Relaxed surfaces of GdLu3O6 (Ia-3)

Miller indices refer to the conventional cell with roughly a = 10.5 Å. A slab's termination, or an adsorbate's site, needn't be the most stable one. Unless it was free, the lattice is the bulk crystal's, which may come from another functional.

A (110) slab (8 Gd, 24 Lu and 48 O atoms, net moment 56 μB), relaxed in r2SCAN with the first 34 atoms held:
80
Lattice="9.065 0 0 -3.0217 8.5465 0 0 0 28.8851" pbc="T T F"
O -0.456 2.229 11.609
Gd 4.532 0 11.714
Gd -1.511 4.273 11.714
O 6.5 6.318 11.82
Lu 1.698 2.005 11.943
O 4.006 2.231 11.932
O 6.811 0.065 12.038
Lu -1.324 7.346 13.336
O 6.5 3.16 13.432
O 4.006 5.483 13.374
O -0.456 5.204 13.538
Lu 7.741 1.333 13.565
O 2.037 3.441 13.592
Lu 1.698 5.606 13.565
O 0.812 0.771 13.697
Lu 4.346 3.337 13.794
O 0.812 7.742 13.756
O 6.856 0.034 15.092
Lu 7.367 4.405 15.186
O -2.253 6.658 15.197
O 3.79 1.824 15.31
Gd 1.511 2.137 15.415
Gd 4.532 6.41 15.415
O -0.768 2.449 15.521
O 2.253 6.162 15.633
Lu 1.698 8.414 15.644
O 5.231 4.24 15.739
Lu 7.741 0.936 17.037
O 2.209 3.502 17.133
O -0.812 5.078 17.075
O 0.985 0.832 17.238
Lu 4.346 2.941 17.265
Lu -1.698 7.214 17.265
O 0.456 7.616 17.293
O 3.822 2.305 7.818
O 0.839 4.254 7.766
Lu 4.28 0.213 7.995
O 6.63 5.853 7.995
Gd 1.511 2.191 8.075
Gd 4.561 6.455 8.1
O 2.35 6.903 8.096
O 8.349 1.96 8.308
Lu -1.21 4.156 8.349
O -0.722 8.517 8.433
Lu 1.71 5.276 9.48
O 5.227 0.845 9.721
O 4.004 5.155 9.744
O 5.211 7.763 9.688
Lu 4.353 2.964 9.834
Lu -1.698 7.193 9.797
O 6.505 3.337 9.94
O 2.061 3.076 10.034
O -0.439 5.382 9.978
Lu 7.393 1.247 10.071
O -0.781 8.467 11.389
O 2.048 6.312 11.472
Lu 4.33 6.553 11.502
O 5.571 1.099 17.416
Lu 1.31 5.498 17.449
O 5.037 7.319 17.487
O 8.11 2.082 18.842
O 5.328 4.21 18.817
Lu 1.358 2.273 18.884
O 2.546 6.514 19.039
Gd 4.462 0.044 19.246
O 3.49 2.09 19.206
Gd -1.468 4.307 19.176
O -2.043 6.549 19.319
O 0.807 4.333 19.467
Lu 4.714 6.306 19.459
Lu 4.858 3.137 20.63
O 5.66 1.068 20.724
O 1.003 1.206 20.724
Lu 7.738 1.366 20.81
Lu 1.771 5.612 20.768
O 0.374 7.243 20.91
Lu -1.752 7.747 21.008
O 5.156 7.744 20.98
O 6.976 3.426 21.112
O 3.73 4.909 21.072

A (100) slab (8 Gd, 24 Lu and 48 O atoms, net moment 56 μB), relaxed in r2SCAN:
80
Lattice="10.4673 0 0 0 10.4673 0 0 0 25.8473" pbc="T T F"
Lu 8.067 0.463 7.8
Lu 2.4 4.771 7.8
Lu 5.234 2.617 8.13
O 1.78 6.617 8.286
Lu 0 7.85 8.272
O 8.687 9.084 8.286
O 3.774 1.394 8.937
O 6.694 3.84 8.937
O 6.511 1.043 8.988
O 9.338 1.376 9.014
O 1.129 3.857 9.014
O 3.957 4.191 8.988
O 5.967 6.901 9.045
O 4.5 8.8 9.045
O 9.438 6.599 9.475
O 1.029 9.102 9.475
Gd 2.833 7.825 10.087
Gd 7.634 7.876 10.087
Lu 4.896 0.004 10.255
Lu 5.571 5.229 10.255
Gd 2.583 2.583 10.354
Gd 7.884 2.65 10.354
Lu 10.216 0.031 10.468
Lu 0.252 5.203 10.468
O 3.973 6.237 11.329
O 6.494 9.464 11.329
O 1.264 1.121 11.424
O 9.204 4.112 11.424
O 1.196 6.765 11.606
O 9.271 8.936 11.606
O 4.115 1.605 11.741
O 6.353 3.628 11.741
O 6.795 6.486 11.742
O 3.672 9.215 11.742
O 8.949 1.277 11.919
O 1.518 3.957 11.919
Lu 5.234 7.85 12.538
Lu 0 2.617 12.783
Lu 2.659 0.311 12.943
Lu 7.809 4.923 12.943
Lu 2.659 5.544 12.904
Lu 7.809 10.157 12.904
Lu 0 7.85 13.064
Lu 5.234 2.617 13.31
O 8.949 6.511 13.929
O 1.518 9.19 13.929
O 6.795 1.252 14.106
O 3.672 3.982 14.106
O 4.115 6.839 14.106
O 6.353 8.862 14.106
O 1.196 1.531 14.242
O 9.271 3.703 14.242
O 1.264 6.355 14.423
O 9.204 9.346 14.423
O 3.973 1.004 14.518
O 6.494 4.23 14.518
Lu 10.216 5.264 15.379
Lu 0.252 10.437 15.379
Gd 2.583 7.817 15.493
Gd 7.884 7.884 15.493
Lu 4.896 5.238 15.592
Lu 5.571 10.463 15.592
Gd 2.833 2.591 15.761
Gd 7.634 2.643 15.761
O 9.438 1.366 16.373
O 1.029 3.868 16.373
O 5.967 1.668 16.802
O 4.5 3.566 16.802
O 9.338 6.61 16.834
O 1.129 9.091 16.834
O 6.511 6.277 16.859
O 3.774 6.627 16.911
O 6.694 9.073 16.911
O 3.957 9.424 16.859
O 1.78 1.383 17.561
Lu 0 2.617 17.575
O 8.687 3.85 17.561
Lu 5.234 7.85 17.718
Lu 8.067 5.696 18.047
Lu 2.4 10.005 18.047

A (211) slab (12 Gd, 36 Lu and 72 O atoms, net moment 84 μB), relaxed in r2SCAN with the first 45 atoms held:
120
Lattice="9.065 0 0 0 14.803 0 0 0 28.3594" pbc="T T F"
Lu 7.367 1.622 11.958
O 0.456 5.524 11.963
O 5.059 1.823 12.062
O 0.812 9.061 12.089
O 5.231 13.085 12.123
Lu 1.698 7.173 12.762
O 8.297 11.426 12.829
Gd 1.511 3.701 12.894
O 3.834 7.725 12.928
Gd 1.511 11.102 12.894
O 8.253 14.479 12.86
Lu 1.324 0.229 13.026
O 3.79 10.779 12.959
O 7.028 5.578 13.726
O 6.856 9.119 13.665
O 2.209 13.144 13.699
O 2.565 1.877 13.825
Lu 4.719 5.78 13.83
O 2.565 5.418 14.008
O 7.028 2.041 14.104
Lu 4.346 12.724 14.094
Lu 4.719 1.85 14.227
Lu 4.719 9.252 14.227
O 0.768 7.507 14.718
O 5.275 14.585 14.783
O 0.456 3.595 14.938
O 5.059 3.919 14.936
Lu 7.741 10.873 14.899
Gd 7.554 0 15.031
Gd 7.554 7.402 15.031
O 0.985 10.884 15.125
O 5.587 11.208 15.123
Lu 7.367 3.93 15.163
O 0.768 0.218 15.278
O 5.275 7.296 15.343
Lu 1.324 5.551 15.835
Lu 1.324 12.953 15.835
Lu 1.698 2.079 15.967
O 8.08 12.762 15.957
O 3.478 9.385 16.054
Lu 1.324 9.023 16.231
O 3.478 12.926 16.237
O 8.08 9.225 16.335
O 3.834 1.659 16.362
O 8.253 5.684 16.396
O 7.273 13.028 7.487
O 7.156 1.801 7.96
O 5.497 7.501 8.394
Lu 7.885 14.756 8.494
Gd 7.571 3.706 8.582
Gd 7.564 11.372 8.624
O 0.915 0.219 8.747
O 0.676 3.491 8.912
Lu 7.47 7.602 8.953
O 8.728 9.344 9.236
O 5.703 5.243 9.375
O 8.418 5.865 9.374
O 3.817 1.864 9.515
O 3.86 12.969 9.512
Lu 1.747 13.304 9.712
Lu 1.706 1.875 9.86
O 8.683 12.707 9.886
Lu 1.289 5.254 9.968
O 3.853 9.378 10.048
Lu 1.73 9.248 10.093
O 2.232 7.137 10.425
Gd 4.538 7.248 10.405
Gd 4.572 0.049 10.524
O 6.877 0.071 10.459
Lu 4.71 3.479 10.615
O 6.502 11.005 10.589
O 1.979 11.309 10.731
O 7.064 3.444 10.804
Lu 4.3 11.332 10.824
O 2.622 3.889 10.97
O 6.866 7.671 10.976
O 2.309 14.715 11.161
Lu 7.249 5.501 11.468
Lu 7.338 13 11.571
Lu 7.698 9.562 11.687
O 0.464 1.986 11.827
O 5.059 5.338 11.85
Lu 4.729 14.61 16.999
Gd 4.512 3.698 17.098
O 2.258 4.064 17.096
Gd 4.535 11.161 17.066
O 6.797 0.33 17.22
O 6.747 3.449 17.238
O 2.209 7.093 17.214
Lu 4.338 7.628 17.204
O 0.85 1.713 17.988
O 0.991 12.988 17.986
Lu 7.705 13.215 18.146
O 5.182 5.84 18.216
O 5.573 9.215 18.244
Lu 7.426 5.303 18.289
O 5.531 12.758 18.294
Lu 7.815 9.316 18.402
O 1.017 9.431 18.412
Lu 7.636 1.859 18.683
O 3.849 0.022 19.113
O 8.176 7.288 19.065
Lu 1.557 3.447 19.182
Gd 1.335 7.304 19.242
O 3.471 10.979 19.221
O 8.118 11.258 19.206
O 3.943 3.57 19.349
O 8.57 3.921 19.282
Lu 1.201 11.463 19.34
Gd 1.355 0.068 19.538
O 8.283 14.688 19.526
O 3.614 7.715 19.854
Lu 4.1 5.551 20.018
Lu 4.59 9.471 20.041
Lu 4.173 12.919 19.986
O 2.088 5.435 20.052
O 6.233 1.984 20.202
Lu 4.241 1.752 20.293
O 2.096 1.888 20.599
O 2.182 12.944 20.573
